Relaxed point defects in Bi4Au2O9 (P-421c)

Each is one defect in a periodic cell, named by the atoms that it adds and removes. Nearby atoms may have rearranged, and its site needn't be the most stable one. Unless it was free, the lattice is the bulk crystal's, which may come from another functional.

One Bi vacancy (Au8Bi15O36, charge -3), loosely relaxed in r2SCAN:
59
Lattice="0 8.7037 -6.1146 8.7037 0 -6.1146 -8.7037 0 -6.1146" pbc="T T T"
O -0.918 6.173 -15.839
O 2.546 7.874 -14.698
Bi 2.894 5.919 -13.739
Bi -1.259 7.209 -13.518
O 0.675 6.157 -13.044
O -0.786 2.464 -12.801
Au -0.03 4.317 -12.764
O 1.781 3.441 -12.713
O -1.833 5.199 -12.729
O -8.66 8.691 -12.239
O 3.723 6.799 -11.842
O 6.209 7.928 -11.657
Au -4.307 8.662 -11.732
O -5.243 6.882 -11.638
O -2.479 7.859 -11.572
Bi -1.438 1.327 -10.932
Bi -7.275 7.343 -10.898
Bi 5.707 5.752 -10.564
Bi 2.884 3.077 -10.458
Bi -2.992 5.655 -10.386
O 0.866 2.485 -9.769
O -1.877 3.504 -9.828
O 6.875 3.531 -9.779
O -6.888 5.18 -9.845
Au -0.039 4.273 -9.635
O 1.833 4.936 -9.606
O -1.018 6.018 -9.499
O 4.367 4.39 -9.206
O -4.322 4.403 -9.031
O -2.618 0.936 -8.812
Au -4.415 0.04 -8.687
Au 4.367 0.04 -8.693
O 4.983 6.88 -8.712
O 3.642 1.902 -8.628
O -3.555 6.916 -8.569
O -5.115 1.901 -8.519
O 2.492 7.915 -8.396
Bi -3.055 2.92 -7.906
Bi 5.703 2.961 -7.941
Bi 2.991 5.838 -7.904
Bi -1.318 7.26 -7.464
Bi -7.342 1.363 -7.397
Bi 1.37 1.361 -7.31
O -0.697 2.52 -6.663
O 0.772 6.217 -6.679
Au 0.019 4.366 -6.573
O -1.782 5.274 -6.63
O 1.804 3.469 -6.525
O -0.092 0.043 -6.304
Au 4.365 0.002 -5.651
O -3.332 1.706 -5.698
O 5.26 1.816 -5.616
O -6.143 0.764 -5.543
O 2.612 0.984 -5.542
Bi -1.333 1.224 -4.87
Bi 2.904 3.064 -4.394
O 0.932 2.59 -3.58
Au -0.009 4.372 -3.582
O -2.542 0.913 -2.589

One Au vacancy (Au7Bi16O36, charge -3), loosely relaxed in r2SCAN:
59
Lattice="0 8.7037 -6.1146 8.7037 0 -6.1146 -8.7037 0 -6.1146" pbc="T T T"
O -0.989 6.094 -15.733
O 2.558 7.805 -14.883
Au -4.351 8.702 -14.735
Bi 3.039 5.773 -14.009
Bi -1.343 7.309 -13.458
O -0.672 2.475 -12.738
O 1.833 3.509 -12.74
Au 0.001 4.353 -12.678
O -1.83 5.198 -12.734
O 0.676 6.23 -12.74
O -5.224 6.54 -11.761
O 3.35 6.967 -11.701
O -2.436 7.848 -11.588
O 6.144 7.814 -11.622
Bi -6.993 7.427 -10.999
Bi -1.366 1.327 -10.859
Bi 1.365 7.376 -10.855
Bi 3.006 2.801 -10.656
Bi -3.009 5.907 -10.661
Bi 5.752 5.629 -10.439
O -1.763 3.392 -9.838
O 1.755 5.309 -9.832
O 0.951 2.579 -9.708
O 6.884 3.537 -9.712
Au -0.004 4.351 -9.707
O -6.887 5.165 -9.704
O -0.958 6.123 -9.709
O 4.392 4.331 -9.078
O -4.397 4.371 -9.073
Au 4.35 0.001 -8.769
O 3.657 1.854 -8.658
O -3.659 6.854 -8.662
O -2.522 0.825 -8.581
O -5.022 1.874 -8.585
O 5.028 6.829 -8.582
O 2.523 7.875 -8.597
Bi -2.994 2.921 -7.869
Bi 5.662 2.932 -7.898
Bi 2.991 5.785 -7.866
Bi 1.31 1.468 -7.376
Bi -1.314 7.235 -7.383
Bi -7.361 1.396 -7.337
O 0.684 6.219 -6.755
O -0.683 2.487 -6.745
O 1.813 3.494 -6.588
Au 0 4.353 -6.61
O -1.812 5.213 -6.582
O 0.026 0.038 -6.222
O -0.031 8.668 -6.227
Au 4.35 0.001 -5.607
O 5.352 1.737 -5.593
O -3.488 2.168 -5.647
O -6.277 0.857 -5.463
O 2.555 0.89 -5.502
Bi -1.718 1.278 -4.886
Bi 2.952 3.077 -4.321
O 0.989 2.607 -3.503
Au -0.001 4.35 -3.496
O -2.562 0.899 -2.647

One interstitial O atom (Au8Bi16O37, charge -2), loosely relaxed in r2SCAN:
61
Lattice="0 8.7037 -6.1146 8.7037 0 -6.1146 -8.7037 0 -6.1146" pbc="T T T"
O 0.002 8.702 -18.183
O -0.871 6.111 -15.774
O 2.592 7.831 -14.797
Au 4.401 8.675 -14.793
Bi 3.143 5.684 -13.796
Bi -1.377 7.203 -13.622
O -0.802 2.46 -12.822
O 0.673 6.172 -12.775
O 1.717 3.414 -12.735
Au -0.071 4.316 -12.709
O -1.863 5.227 -12.718
Au -4.319 8.634 -11.754
O -5.233 6.845 -11.739
O 3.415 6.988 -11.727
O 6.176 8.035 -11.687
O -2.464 7.898 -11.646
Bi 1.37 7.42 -10.986
Bi -1.493 1.368 -10.855
Bi -7.211 7.327 -10.838
Bi 3.008 3.129 -10.656
Bi 5.682 5.557 -10.667
Bi -2.884 5.663 -10.408
O 6.815 3.55 -9.888
O 1.885 5.162 -9.876
O -1.833 3.692 -9.757
O -6.871 5.014 -9.756
O 0.883 2.602 -9.667
Au 0.027 4.405 -9.674
O -0.869 6.222 -9.664
O 4.349 4.353 -9.233
O -4.353 4.349 -9.114
Au -4.402 0.028 -8.675
O -2.597 0.88 -8.689
O 2.485 7.834 -8.681
O 3.694 1.833 -8.604
O 5.017 6.872 -8.584
O -5.16 1.886 -8.47
O -3.551 6.814 -8.464
Bi 5.664 2.881 -7.943
Bi 3.043 5.818 -7.937
Bi -3.131 3.012 -7.692
Bi 1.37 1.484 -7.496
Bi -7.42 1.369 -7.363
Bi -1.274 7.332 -7.36
O -0.677 2.528 -6.667
O 0.805 6.237 -6.698
O 1.862 3.467 -6.6
Au 0.073 4.382 -6.594
O -1.713 5.29 -6.615
O 0.001 0.002 -6.282
O -4.347 4.356 -6.118
Au 4.319 0.072 -5.643
O -6.172 0.685 -5.564
O -3.408 1.714 -5.624
O 5.232 1.863 -5.641
O 2.463 0.803 -5.534
Bi -1.369 1.274 -4.875
Bi 2.882 3.043 -4.296
O 0.867 2.483 -3.554
Au -0.028 4.302 -3.56
O -2.482 0.863 -2.568

One interstitial Bi atom (Au8Bi17O36, charge +5), loosely relaxed in r2SCAN:
61
Lattice="0 8.7037 -6.1146 8.7037 0 -6.1146 -8.7037 0 -6.1146" pbc="T T T"
O -0.876 6.101 -15.852
O 2.624 7.693 -14.909
Au 4.416 8.672 -14.916
Bi 3 5.705 -14.026
Bi -1.319 7.158 -13.457
O 1.815 3.344 -13.151
O 0.748 6.068 -13.079
Au 0.09 4.212 -12.671
O -1.73 5.132 -12.366
O -0.094 8.7 -12.427
O -0.369 2.293 -12.265
O -6.236 8.464 -12.261
O 3.444 6.905 -11.922
Au -4.267 8.271 -11.835
O 6.142 7.973 -11.673
O -4.669 6.33 -11.548
O -2.411 7.72 -11.452
Bi 1.551 1.605 -11.297
Bi 1.443 7.414 -11.114
Bi -7.412 7.017 -10.712
Bi -1.785 1.42 -10.624
Bi 5.823 5.98 -10.64
Bi -2.828 5.659 -10.469
O 0.177 0.228 -10.427
Bi 3.374 3.661 -9.959
O 6.653 3.503 -9.94
O -6.961 4.856 -9.699
O 1.953 5.411 -9.651
O -1.691 3.711 -9.605
O -0.903 6.258 -9.605
O 1.255 2.939 -9.469
O -4.25 4.418 -9.534
Au 0.129 4.562 -9.55
O 2.413 8.148 -9.084
Au -4.454 0.194 -8.87
O -5.357 1.989 -8.846
O 4.96 7.049 -8.754
O 3.778 1.874 -8.626
O -3.445 6.858 -8.639
O -2.655 1.028 -8.533
O 4.218 4.424 -8.218
Bi 5.76 2.84 -7.754
Bi 2.927 6.243 -7.724
Bi -3.058 2.977 -7.648
Bi -1.437 7.317 -7.586
Bi 1.203 1.448 -7.459
O -1.013 2.604 -6.772
O -1.974 5.383 -6.675
O 0.595 6.274 -6.691
O 1.557 3.478 -6.604
Au -0.188 4.43 -6.622
Au 4.263 0.037 -5.79
O -3.643 1.529 -5.805
O 2.418 0.753 -5.688
O 4.995 1.915 -5.741
Bi -1.621 1.359 -4.848
Bi 2.939 3.181 -4.72
O 0.703 2.411 -3.94
Au -0.163 4.209 -3.631
O -2.486 0.813 -2.594
Bi 1.34 1.42 -2.16

One interstitial Bi atom (Au8Bi17O36, charge +3), loosely relaxed in r2SCAN:
61
Lattice="0 8.7037 -6.1146 8.7037 0 -6.1146 -8.7037 0 -6.1146" pbc="T T T"
O -0.889 6.17 -15.59
O 2.535 7.824 -14.869
Au -4.43 8.654 -14.751
O -3.641 6.887 -14.264
Bi 3.045 5.813 -14.041
Bi -1.239 7.265 -13.406
O -0.882 2.517 -12.999
Au -0.019 4.302 -12.707
O -1.784 5.227 -12.726
O 0.769 6.138 -12.712
O 1.738 3.326 -12.604
O 0.105 8.673 -12.159
O 6.198 8.201 -11.908
O -5.316 6.883 -11.789
O 3.466 7.051 -11.83
Au -4.319 8.62 -11.659
O -2.475 7.836 -11.519
Bi -1.387 1.334 -11.119
Bi 1.483 7.3 -10.916
Bi -7.297 7.359 -10.934
Bi -2.944 5.714 -10.599
Bi 2.675 2.973 -10.471
Bi 5.746 6.449 -10.188
O -1.908 3.58 -10.022
O 4.601 4.566 -9.768
O -6.929 5.208 -9.757
O 0.74 2.483 -9.656
O 1.789 5.014 -9.662
O -0.959 6.112 -9.715
Au -0.087 4.318 -9.649
O -4.399 4.353 -9.217
O -2.616 0.724 -9.011
O -5.121 1.809 -8.841
Au 4.33 0.021 -8.674
O -3.606 6.876 -8.611
O 6.146 0.866 -8.48
O 3.501 1.86 -8.504
Bi -3.119 2.794 -8.388
O 2.475 7.768 -8.448
Bi 5.704 2.914 -7.801
Bi 2.918 5.757 -7.713
Bi -7.3 1.343 -7.46
Bi 1.421 1.34 -7.478
Bi -1.38 7.323 -7.522
O 1.665 3.368 -6.668
O 0.89 6.108 -6.749
Au -0.045 4.362 -6.496
O -1.107 2.661 -6.26
O -1.737 5.447 -6.288
O 0.038 8.694 -6.274
Au 4.326 0.173 -5.722
O 5.223 1.971 -5.686
O -6.149 0.754 -5.531
O 2.493 0.889 -5.526
Bi -3.055 3.689 -5.435
O -3.29 1.566 -5.16
Bi -1.18 1.117 -4.529
Bi 2.819 3.066 -4.535
O -1.756 3.335 -3.667
O 0.888 2.574 -3.627
Au -0.021 4.357 -3.513

One interstitial Bi atom (Au8Bi17O36, charge +2, atomic moments summing to 0.9 μB), loosely relaxed in r2SCAN:
61
Lattice="0 8.7037 -6.1146 8.7037 0 -6.1146 -8.7037 0 -6.1146" pbc="T T T"
O -0.895 6.196 -15.594
O 2.534 7.829 -14.857
Au -4.421 8.653 -14.741
O -3.637 6.881 -14.253
Bi 3.05 5.808 -14.049
Bi -1.238 7.281 -13.406
O -0.875 2.516 -13.006
Au -0.016 4.309 -12.716
O -1.786 5.233 -12.741
O 0.769 6.15 -12.714
O 1.743 3.331 -12.617
O 0.116 8.691 -12.167
O 6.195 8.19 -11.905
O -5.348 6.843 -11.786
O 3.452 7.054 -11.815
Au -4.325 8.615 -11.66
O -2.441 7.832 -11.513
Bi -1.39 1.327 -11.123
Bi 1.474 7.311 -10.908
Bi -7.296 7.359 -10.933
Bi -2.94 5.73 -10.621
Bi 2.67 2.953 -10.486
Bi 5.741 6.442 -10.185
O -1.914 3.58 -10.039
O 4.608 4.558 -9.759
O -6.902 5.224 -9.769
O 0.741 2.472 -9.668
Au -0.085 4.317 -9.659
O 1.795 5.017 -9.674
O -0.958 6.116 -9.729
O -4.395 4.355 -9.222
O -2.602 0.723 -8.999
O -5.108 1.813 -8.838
Au 4.333 0.021 -8.672
O -3.611 6.871 -8.614
O 6.152 0.86 -8.461
O 3.509 1.864 -8.501
Bi -3.113 2.801 -8.397
O 2.479 7.768 -8.441
Bi 5.707 2.918 -7.815
Bi 2.911 5.752 -7.702
Bi -7.311 1.336 -7.458
Bi 1.42 1.338 -7.479
Bi -1.377 7.317 -7.526
O 0.88 6.117 -6.766
O 1.669 3.365 -6.678
Au -0.053 4.361 -6.506
O -1.113 2.652 -6.252
O -1.753 5.444 -6.3
O 0.018 8.688 -6.287
Au 4.325 0.173 -5.714
O 5.229 1.972 -5.684
O -6.187 0.763 -5.522
O 2.49 0.893 -5.519
Bi -3.062 3.667 -5.429
O -3.286 1.569 -5.097
Bi -1.177 1.112 -4.513
Bi 2.814 3.074 -4.535
O -1.752 3.331 -3.666
O 0.901 2.569 -3.618
Au -0.017 4.37 -3.503

One interstitial Au atom (Au9Bi16O36, charge +3), loosely relaxed in r2SCAN:
61
Lattice="0 8.7037 -6.1146 8.7037 0 -6.1146 -8.7037 0 -6.1146" pbc="T T T"
O 0.078 8.513 -18.14
O -0.84 6.134 -15.748
O 2.647 7.722 -14.836
Bi 3.038 5.786 -13.902
Bi -1.3 7.251 -13.542
O -1.014 2.536 -12.787
O 1.688 3.347 -12.805
O 0.807 6.114 -12.83
Au -0.066 4.308 -12.704
O -1.803 5.312 -12.661
O -0.016 8.671 -12.229
O -5.114 6.836 -11.755
O 3.428 6.943 -11.784
O 6.146 8.195 -11.74
Au -4.334 8.699 -11.746
O -2.486 7.97 -11.629
Bi -1.852 1.53 -10.933
Bi -7.179 7.029 -10.921
Bi 1.393 7.33 -10.921
Au 0.681 1.167 -10.694
Bi 3.181 3.161 -10.562
Bi -2.939 5.774 -10.496
Bi 5.848 5.789 -10.486
O -1.751 3.518 -9.761
O 6.819 3.636 -9.823
O 1.883 5.196 -9.783
O -6.853 5.003 -9.668
Au 0.072 4.39 -9.65
O -0.893 6.149 -9.625
O 1.183 2.721 -9.509
O 4.41 4.47 -9.316
O -4.28 4.357 -9.202
O -2.646 1.064 -8.88
O 3.659 1.88 -8.773
Au -4.376 0.048 -8.731
Au 4.409 0.017 -8.731
O 2.58 7.809 -8.66
O 5.168 6.942 -8.635
O -5.268 1.835 -8.544
O -3.452 6.914 -8.518
Bi 5.667 2.968 -7.977
Bi -2.985 3.046 -7.863
Bi 3.063 5.817 -7.883
Bi -7.323 1.42 -7.654
Bi -1.34 7.246 -7.5
Bi 1.29 1.377 -7.316
O -0.778 2.476 -6.754
O 0.864 6.108 -6.777
O -1.776 5.25 -6.725
Au 0.017 4.311 -6.631
O 1.774 3.375 -6.506
Au 4.228 0.062 -5.67
O -6.18 0.735 -5.683
O -3.496 1.825 -5.605
O 4.937 1.946 -5.58
O 2.386 0.736 -5.457
Bi -1.449 1.329 -4.821
Bi 2.886 3.055 -4.347
O 0.83 2.492 -3.566
Au -0.023 4.306 -3.517
O -2.519 0.94 -2.592

One interstitial Au atom (Au9Bi16O36, charge +1), loosely relaxed in r2SCAN:
61
Lattice="0 8.7037 -6.1146 8.7037 0 -6.1146 -8.7037 0 -6.1146" pbc="T T T"
O -0.011 8.665 -17.857
O -0.905 6.116 -15.782
O 2.689 7.685 -14.893
Au 4.448 8.67 -14.882
Bi 2.987 5.74 -13.922
Bi -1.294 7.238 -13.532
O -0.889 2.492 -12.88
O 1.729 3.378 -12.818
O 0.735 6.158 -12.816
Au -0.053 4.303 -12.726
O -1.82 5.249 -12.686
O -5.05 6.748 -11.834
O 6.025 7.996 -11.848
Au -4.258 8.592 -11.826
O 3.343 6.925 -11.707
O -2.406 7.877 -11.589
Bi -1.903 1.413 -11.019
Bi -7.131 7.166 -10.991
Bi 1.355 7.36 -10.862
Bi 3.224 3.058 -10.57
Bi 5.816 5.797 -10.564
Bi -2.912 5.687 -10.5
Au 0.721 1.297 -10.392
O 6.83 3.559 -9.904
O 1.871 5.319 -9.866
O -1.738 3.607 -9.668
O -0.904 6.207 -9.679
Au 0.09 4.477 -9.613
O -6.878 5.02 -9.63
O 1.284 2.894 -9.323
O 4.389 4.399 -9.344
O -4.312 4.355 -9.122
O -2.689 1.064 -8.783
O 3.728 1.83 -8.806
Au -4.425 0.063 -8.727
O 5.092 6.933 -8.722
O 2.526 7.817 -8.699
O -5.302 1.841 -8.477
O -3.414 6.873 -8.536
Bi 5.703 2.931 -7.969
Bi 3.065 5.818 -7.948
Bi -2.966 3.043 -7.843
Bi -7.382 1.403 -7.529
Bi -1.376 7.3 -7.534
Bi 1.319 1.46 -7.26
O 0.868 6.214 -6.826
O -0.707 2.548 -6.686
O -1.753 5.31 -6.738
Au 0.048 4.405 -6.604
O 1.81 3.483 -6.434
O -0.039 0.022 -6.238
O 4.857 1.924 -5.877
O -6.124 0.534 -5.761
Au 4.152 0.037 -5.725
O -3.462 1.747 -5.59
O 2.359 0.799 -5.368
Bi -1.417 1.327 -4.811
Bi 2.875 3.032 -4.303
O 0.828 2.492 -3.541
Au -0.043 4.302 -3.537
O -2.476 0.884 -2.568

One interstitial Au atom (Au9Bi16O36, charge +2, atomic moments summing to 0.9 μB), relaxed in r2SCAN:
61
Lattice="0 8.7037 -6.1146 8.7037 0 -6.1146 -8.7037 0 -6.1146" pbc="T T T"
O -0.046 8.644 -17.852
O -0.897 6.101 -15.761
O 2.676 7.69 -14.888
Au 4.436 8.683 -14.873
Bi 2.997 5.753 -13.913
Bi -1.291 7.233 -13.534
O -0.927 2.498 -12.857
O 1.719 3.362 -12.812
O 0.752 6.138 -12.807
Au -0.055 4.297 -12.709
O -1.813 5.261 -12.668
O -5.076 6.762 -11.804
O 6.049 8.051 -11.804
Au -4.297 8.615 -11.797
O 3.349 6.947 -11.735
O -2.444 7.899 -11.611
Bi -1.839 1.401 -11.02
Bi -7.149 7.112 -10.956
Bi 1.36 7.364 -10.873
Bi 3.251 3.096 -10.574
Bi -2.922 5.708 -10.515
Bi 5.82 5.801 -10.538
Au 0.747 1.282 -10.447
O 6.83 3.559 -9.885
O 1.873 5.326 -9.844
O -1.72 3.575 -9.713
O -0.909 6.198 -9.671
Au 0.097 4.467 -9.627
O -6.875 5.009 -9.631
O 1.298 2.882 -9.369
O 4.403 4.427 -9.331
O -4.297 4.354 -9.134
O -2.681 1.063 -8.874
O 3.714 1.845 -8.803
Au -4.414 0.062 -8.74
O 5.11 6.94 -8.706
O 2.538 7.829 -8.67
O -5.306 1.836 -8.498
O -3.425 6.884 -8.533
Bi 5.7 2.94 -7.973
Bi -2.949 3.051 -7.887
Bi 3.053 5.822 -7.924
Bi -7.365 1.413 -7.576
Bi -1.376 7.267 -7.557
Bi 1.3 1.452 -7.272
O -1.77 5.283 -6.759
O 0.855 6.2 -6.817
O -0.716 2.531 -6.698
Au 0.037 4.385 -6.612
O 1.799 3.469 -6.446
O -0.034 0.007 -6.214
O 4.931 1.91 -5.777
Au 4.174 0.05 -5.71
O -6.173 0.544 -5.72
O -3.488 1.763 -5.587
O 2.371 0.808 -5.403
Bi -1.44 1.325 -4.814
Bi 2.878 3.041 -4.316
O 0.836 2.484 -3.544
Au -0.04 4.29 -3.527
O -2.489 0.895 -2.571

O in place of one Bi atom (Au8Bi15O37, charge +1), loosely relaxed in r2SCAN:
60
Lattice="0 8.7037 -6.1146 8.7037 0 -6.1146 -8.7037 0 -6.1146" pbc="T T T"
O -0.91 6.161 -15.714
O 2.513 7.869 -14.686
Bi 2.83 5.882 -13.802
Bi -1.327 7.153 -13.619
O 0.704 6.095 -13.08
O -1.878 5.203 -12.873
O -0.948 2.497 -12.845
Au -0.072 4.302 -12.779
O 1.736 3.445 -12.716
O -8.647 8.688 -12.246
O 3.926 6.537 -11.847
Au 4.364 8.506 -11.782
O -5.203 6.913 -11.686
O 6.232 7.918 -11.652
O -2.43 7.991 -11.632
O 1.483 8.271 -11.47
Bi -1.52 1.342 -10.966
Bi -7.252 7.428 -10.971
Bi 2.862 3.155 -10.495
Bi 5.746 5.73 -10.507
Bi -3.019 5.75 -10.416
Bi -5.764 3.147 -10.334
O -1.956 3.526 -9.834
O 6.873 3.53 -9.768
O 0.814 2.484 -9.713
O -6.861 5.089 -9.712
Au -0.105 4.281 -9.634
O 1.771 4.937 -9.589
O -1.046 6.03 -9.507
O 4.359 4.43 -9.287
O -4.433 4.462 -9.025
Au -4.324 0.046 -8.665
Au 4.291 0.076 -8.706
O -2.537 0.947 -8.739
O 3.417 1.888 -8.577
O 5.247 6.95 -8.604
O -3.536 6.996 -8.621
O -5.111 1.882 -8.527
O 2.57 7.929 -8.416
Bi 2.914 5.849 -7.886
Bi -2.984 2.928 -7.845
Bi 5.666 3 -7.831
Bi 1.328 1.552 -7.668
Bi -1.322 7.213 -7.475
Bi -7.316 1.324 -7.424
O -0.788 2.478 -6.698
O 1.803 3.415 -6.668
O 0.812 6.151 -6.711
Au 0.012 4.316 -6.574
O -1.775 5.242 -6.55
O 0.304 0.029 -5.885
Au -4.302 0.01 -5.627
O 2.519 0.646 -5.609
O 5.117 1.684 -5.641
O -3.434 1.827 -5.606
O -6.168 0.737 -5.538
Bi -1.49 1.4 -4.692
O 0.906 2.579 -3.551
Au -0.005 4.356 -3.526
O -2.651 1.029 -2.66

O in place of one Bi atom (Au8Bi15O37, charge -1), loosely relaxed in r2SCAN:
60
Lattice="0 8.7037 -6.1146 8.7037 0 -6.1146 -8.7037 0 -6.1146" pbc="T T T"
O -0.895 6.18 -15.739
O 2.523 7.818 -14.678
Bi 2.839 5.876 -13.717
Bi -1.256 7.159 -13.628
O 0.684 6.099 -13.026
O -0.934 2.466 -12.865
O -1.868 5.213 -12.912
Au -0.082 4.282 -12.784
O 1.699 3.37 -12.642
O -8.647 8.678 -12.203
O 0.275 8.691 -12.024
O 3.799 6.659 -11.808
Au 4.33 8.59 -11.763
O -5.176 6.891 -11.656
O -2.411 7.98 -11.655
O 6.204 7.958 -11.68
Au -4.285 8.7 -11.743
O 1.416 8.424 -11.241
Bi -1.522 1.333 -10.968
Bi -7.234 7.364 -10.941
Bi 2.874 3.113 -10.48
Bi 5.72 5.744 -10.526
Bi -3.001 5.734 -10.417
O -1.909 3.546 -9.843
O -6.867 5.098 -9.803
O 0.837 2.497 -9.722
O 6.871 3.52 -9.732
Au -0.067 4.299 -9.647
O 1.816 4.938 -9.604
O -1.012 6.046 -9.51
O 4.357 4.401 -9.254
O -4.364 4.411 -9.144
O -2.58 0.983 -8.783
Au -4.351 0.05 -8.663
Au 4.298 0.045 -8.69
O 3.415 1.853 -8.56
O 5.182 6.932 -8.621
O -3.5 6.972 -8.609
O -5.131 1.895 -8.522
O 2.567 7.894 -8.399
Bi -3.029 2.951 -7.894
Bi 5.669 2.997 -7.861
Bi 2.976 5.824 -7.891
Bi 1.29 1.512 -7.638
Bi -1.31 7.233 -7.489
Bi -7.336 1.31 -7.405
O -0.8 2.488 -6.717
O 1.79 3.392 -6.668
O 0.819 6.156 -6.71
Au 0.01 4.324 -6.602
O -1.76 5.278 -6.604
O -3.409 1.807 -5.652
O 2.485 0.729 -5.581
O 5.134 1.753 -5.628
O -6.154 0.72 -5.535
Bi -1.448 1.376 -4.728
Bi 2.924 3.136 -4.271
O 0.907 2.576 -3.544
Au -0.007 4.357 -3.548
O -2.658 1.013 -2.653

O in place of one Bi atom (Au8Bi15O37, charge -3), loosely relaxed in r2SCAN:
60
Lattice="0 8.7037 -6.1146 8.7037 0 -6.1146 -8.7037 0 -6.1146" pbc="T T T"
O -0.96 6.176 -15.821
O 2.522 7.89 -14.738
Bi 2.701 5.873 -13.811
Bi -1.378 7.228 -13.551
O 0.536 6.113 -13.244
O -0.803 2.431 -12.813
O 1.727 3.485 -12.775
Au -0.117 4.302 -12.811
O -1.924 5.181 -12.773
O 2.386 6.751 -11.781
O 6.213 8.022 -11.657
Au -4.32 8.687 -11.708
O -5.259 6.911 -11.601
O -2.493 7.887 -11.56
O 3.772 6.954 -11.473
Bi -1.425 1.339 -10.937
Bi -7.285 7.418 -10.901
Bi 5.739 5.668 -10.486
Bi 2.866 3.093 -10.431
Bi -2.993 5.652 -10.361
O 0.849 2.467 -9.763
O -1.881 3.521 -9.833
O 6.838 3.586 -9.809
O -6.917 5.198 -9.77
Au -0.045 4.263 -9.607
O 1.829 4.888 -9.492
O -1.015 6.011 -9.467
O 4.359 4.383 -9.186
O -4.302 4.369 -9.075
O -2.622 0.941 -8.813
Au -4.408 0.03 -8.652
Au 4.362 0.023 -8.675
O 3.636 1.893 -8.641
O 5.02 6.872 -8.635
O -5.117 1.895 -8.515
O -3.508 6.924 -8.53
O 2.501 7.91 -8.34
Bi -3.065 2.931 -7.918
Bi 5.681 2.93 -7.916
Bi 2.983 5.837 -7.827
Bi -1.354 7.271 -7.463
Bi -7.348 1.372 -7.413
Bi 1.357 1.36 -7.281
O 0.809 6.228 -6.665
O -0.671 2.533 -6.65
Au 0.034 4.388 -6.56
O -1.772 5.294 -6.584
O 1.823 3.504 -6.529
O -0.132 0.042 -6.334
O -8.642 0.014 -6.115
O -3.338 1.726 -5.687
Au 4.376 0.129 -5.579
O 5.274 1.94 -5.645
O -6.159 0.786 -5.529
O 2.591 1.05 -5.474
Bi -1.333 1.213 -4.886
Bi 2.888 3.072 -4.396
O 0.899 2.603 -3.588
Au -0.035 4.383 -3.586
O -2.538 0.884 -2.561

O in place of one Bi atom (Au8Bi15O37, charge -2, atomic moments summing to 0.9 μB), loosely relaxed in r2SCAN:
60
Lattice="0 8.7037 -6.1146 8.7037 0 -6.1146 -8.7037 0 -6.1146" pbc="T T T"
O -0.954 6.16 -15.787
O 2.534 7.86 -14.8
Bi 2.791 5.783 -14.021
Bi -1.314 7.234 -13.519
O 0.611 6.129 -13.272
O 1.765 3.503 -12.899
O -0.811 2.478 -12.814
Au -0.067 4.333 -12.813
O -1.852 5.24 -12.65
O 2.53 6.583 -11.765
Au -4.319 8.689 -11.716
O -5.267 6.919 -11.634
O 6.168 7.998 -11.636
O -2.498 7.885 -11.519
O 3.602 7.041 -11.073
Bi -1.417 1.34 -10.967
Bi -7.29 7.47 -10.957
Bi 5.766 5.659 -10.461
Bi 2.849 3.105 -10.405
Bi -2.973 5.674 -10.4
O 0.801 2.464 -9.762
O -1.934 3.548 -9.839
O 6.854 3.609 -9.799
O -6.894 5.182 -9.808
Au -0.078 4.266 -9.607
O 1.798 4.882 -9.489
O -1.015 6.041 -9.486
O 4.344 4.385 -9.226
O -4.369 4.417 -9.023
O -2.598 0.942 -8.792
Au 4.344 0.035 -8.666
Au -4.376 0.019 -8.631
O 3.618 1.906 -8.631
O 5.055 6.861 -8.609
O -5.108 1.876 -8.538
O -3.565 6.925 -8.509
O 2.517 7.902 -8.373
Bi -3.072 2.911 -7.896
Bi 5.681 2.93 -7.904
Bi 2.984 5.846 -7.823
Bi -7.33 1.388 -7.471
Bi -1.369 7.268 -7.466
Bi 1.317 1.37 -7.293
O 0.801 6.228 -6.688
O -0.689 2.535 -6.65
Au 0.026 4.388 -6.561
O -1.771 5.296 -6.583
O 1.808 3.484 -6.527
O -0.097 0.04 -6.249
O -8.676 0.032 -6.145
O -3.336 1.728 -5.693
O 5.26 1.871 -5.742
O -6.171 0.765 -5.584
Au 4.346 0.117 -5.523
O 2.565 1.03 -5.471
Bi -1.34 1.217 -4.859
Bi 2.887 3.047 -4.45
O 0.913 2.603 -3.636
Au -0.021 4.384 -3.584
O -2.559 0.906 -2.529

O in place of one Au atom (Au7Bi16O37, charge +1), loosely relaxed in r2SCAN:
60
Lattice="0 8.7037 -6.1146 8.7037 0 -6.1146 -8.7037 0 -6.1146" pbc="T T T"
O -1.026 6.147 -15.667
O 2.578 7.754 -14.976
Au 4.369 8.667 -14.872
Bi 2.985 5.802 -13.986
Bi -1.381 7.255 -13.549
O -0.739 2.497 -12.763
O 0.699 6.23 -12.792
O 1.771 3.465 -12.664
Au -0.024 4.364 -12.671
O -1.823 5.269 -12.685
O -5.215 6.272 -12.019
O 3.341 6.99 -11.773
O 6.109 7.892 -11.624
O -2.529 7.985 -11.547
Bi -6.934 7.409 -11.111
Bi 1.355 7.405 -10.95
Bi -1.428 1.26 -10.92
Bi 2.86 2.851 -10.559
Bi -2.984 5.662 -10.498
Bi 5.753 5.712 -10.471
O -1.86 3.578 -9.763
O 6.777 3.562 -9.811
O 1.794 5.198 -9.752
O 0.902 2.594 -9.658
O -6.929 5.115 -9.687
O -0.959 6.157 -9.698
Au -0.026 4.384 -9.641
O -4.378 4.342 -9.137
O 4.222 4.406 -8.892
O -2.612 0.908 -8.761
Au -4.404 0.015 -8.645
O 3.64 1.812 -8.641
O -5.095 1.892 -8.597
O -3.614 6.816 -8.587
O 5.023 6.878 -8.551
O 2.521 7.832 -8.515
Bi -3.07 2.899 -7.946
Bi 2.943 5.787 -7.906
Bi 5.658 2.849 -7.819
Bi 1.352 1.501 -7.401
Bi -1.395 7.291 -7.425
Bi -7.42 1.402 -7.293
O 0.882 6.215 -6.95
O 1.912 3.641 -6.824
O -0.608 2.564 -6.553
Au 0.089 4.436 -6.599
O -1.708 5.334 -6.428
O -0.007 0.033 -6.15
O -0.06 8.621 -6.128
O -3.726 0.105 -5.655
O -3.259 1.505 -5.706
Au 4.3 0.044 -5.635
O 5.293 1.788 -5.649
O 2.482 0.88 -5.515
O -6.325 0.881 -5.45
Bi -1.223 1.394 -4.713
Bi 2.878 3.09 -4.329
O 0.835 2.592 -3.622
Au -0.08 4.373 -3.515
O -2.534 0.84 -2.51
